Relaxed surfaces of ZrIr3B4 (P63/m)

Miller indices refer to the conventional cell with roughly a = 7.6 Å, c = 3.5 Å. A slab's termination, or an adsorbate's site, needn't be the most stable one. Unless it was free, the lattice is the bulk crystal's, which may come from another functional.

A (20-21) slab with S added as an adsorbate (B64Ir48SZr16), relaxed in r2SCAN with the first 65 atoms held:
129
Lattice="10.3586 0 0 4.8039 14.1174 0 0 0 24.6149" pbc="T T F"
B 4.851 3.88 6.773
B 12.455 10.978 6.807
B 10.715 4.676 6.892
B 4.887 13.88 6.902
B 7.944 11.596 7.015
B 9.587 3.267 7.123
Ir 10.934 6.722 7.067
B 6.886 10.131 7.119
Ir 8.185 13.685 7.08
B 5.365 0.549 7.159
Ir 8.653 5.16 7.247
B 2.616 7.643 7.176
Ir 5.855 12 7.16
Zr 7.024 2.693 7.266
Ir 5.767 5.58 7.288
Zr 4.286 9.735 7.282
Ir 13.437 12.685 7.259
B 7.106 0.131 7.528
B 1.341 0.712 7.534
B 4.393 7.229 7.525
Zr 2.811 5.205 7.6
B 8.841 7.413 7.556
Zr 10.405 12.197 7.606
Ir 4.129 2.252 7.696
Ir 1.202 2.908 7.747
Ir 11.75 9.333 7.713
Ir 8.839 9.777 7.795
Ir 9.277 1.246 7.931
Ir 6.506 8.234 8.011
B 5.121 3.994 8.575
B 12.736 11.075 8.591
B 2.539 0.838 8.726
B 7.226 4.872 8.722
B 10.097 7.982 8.698
B 4.504 11.922 8.76
Ir 5.833 0.664 9.298
Ir 3.062 7.731 9.327
B 7.769 1.677 9.455
B 1.583 4.088 9.503
B 5.014 8.693 9.5
B 9.199 11.073 9.507
Zr 9.441 3.762 9.612
Ir 8.255 6.594 9.618
Zr 6.704 10.782 9.622
Ir 5.477 13.658 9.612
Ir 11.092 6.108 9.708
Ir 8.325 13.083 9.704
B 3.65 1.472 9.866
B 11.266 8.514 9.886
Ir 6.55 3.334 10.025
Zr 5.372 6.201 10
Ir 3.814 10.391 10.043
Zr 12.955 13.284 9.981
B 9.783 1.228 10.104
Ir 3.653 3.839 10.067
Ir 11.263 10.899 10.082
B 2.803 5.825 10.223
B 7.027 8.25 10.177
B 10.39 12.873 10.23
Ir 1.344 2.194 10.505
Ir 8.942 9.225 10.562
B 7.586 5.016 10.934
B 4.821 12.092 10.934
B 4.787 1.88 11.048
B 12.402 8.959 11.067
B 9.581 5.804 11.192
B 6.822 12.865 11.178
Ir 8.248 1.605 11.549
Ir 5.482 8.656 11.597
B 10.151 2.58 11.936
B 4.008 5.017 11.889
B 11.607 12.082 11.885
Ir 3.161 7.001 12.049
B 7.406 9.614 12.002
Ir 10.739 14.06 12.023
Ir 3.038 0.447 12.068
Zr 11.803 4.639 12.125
Ir 10.619 7.501 12.085
Zr 9.042 11.679 12.131
B 5.926 2.337 12.255
B 13.535 9.383 12.251
Ir 6.071 4.755 12.398
Ir 13.677 11.841 12.407
Zr 0.139 0.043 12.478
Ir 8.939 4.241 12.549
Zr 7.73 7.084 12.508
Ir 6.16 11.304 12.488
B 1.842 2.136 12.603
B 5.228 6.774 12.615
B 12.799 13.839 12.574
B 9.414 9.166 12.651
Ir 3.774 3.107 12.802
Ir 11.353 10.175 12.81
B 7.106 2.916 13.431
B 9.917 5.979 13.426
B 4.303 9.966 13.418
B 7.148 13.033 13.355
B 12.031 6.842 13.533
B 9.284 13.899 13.527
Ir 10.7 2.549 14.083
Ir 7.905 9.625 14.163
Ir 8.377 0.947 14.293
Ir 5.468 1.52 14.4
Ir 5.576 8.011 14.352
Ir 13.024 8.582 14.421
Zr 3.969 5.668 14.525
Zr 11.585 12.748 14.506
B 8.442 3.168 14.6
B 2.417 3.615 14.572
B 5.491 10.27 14.59
B 10.072 10.703 14.581
Zr 2.566 1.082 14.838
Ir 11.391 5.26 14.837
Zr 10.143 8.158 14.848
B 4.246 3.218 14.925
Ir 8.573 12.287 14.86
B 10.34 0.648 14.969
Ir 8.535 5.869 14.987
B 7.569 7.667 14.983
B 11.801 10.287 14.962
Ir 5.798 12.894 14.95
Ir 6.173 4.203 15.06
Ir 13.798 11.235 15.052
B 14.07 13.298 15.09
B 6.402 6.261 15.153
B 12.322 6.952 15.341
B 6.825 11.066 15.281
B 9.559 13.992 15.317
S 8.254 3.864 16.308
